Relaxed surfaces of La2O2Se (P-3m1)

Miller indices refer to the conventional cell with roughly a = 4.1 Å, c = 7.1 Å. A slab's termination, or an adsorbate's site, needn't be the most stable one. Unless it was free, the lattice is the bulk crystal's, which may come from another functional.

A (01-11) slab (10 La, 10 O and 5 Se atoms), relaxed in r2SCAN+rVV10:
25
Lattice="4.0774 0 0 -2.0387 7.9724 0 0 0 30.1441" pbc="T T F"
O 2.039 4.458 8.085
Se 0 0.011 8.579
La 0 5.521 8.613
La 2.039 2.354 8.999
O 0 3.384 9.771
O 0 6.076 10.957
La 2.039 7.163 11.709
Se 2.039 1.555 11.925
La 0 3.934 12.083
O 2.039 5.03 12.825
O 2.039 7.647 14.136
La 2.039 0.746 14.93
Se 0 3.128 15.072
La 2.039 5.51 15.214
O 0 6.582 16.009
O 2.039 1.226 17.319
La 0 2.322 18.061
Se 2.039 4.701 18.219
La 0 7.066 18.435
O 0 0.18 19.187
O 0 2.872 20.373
La 2.039 3.902 21.145
La 0 0.735 21.531
Se 0 6.246 21.565
O 2.039 1.798 22.059
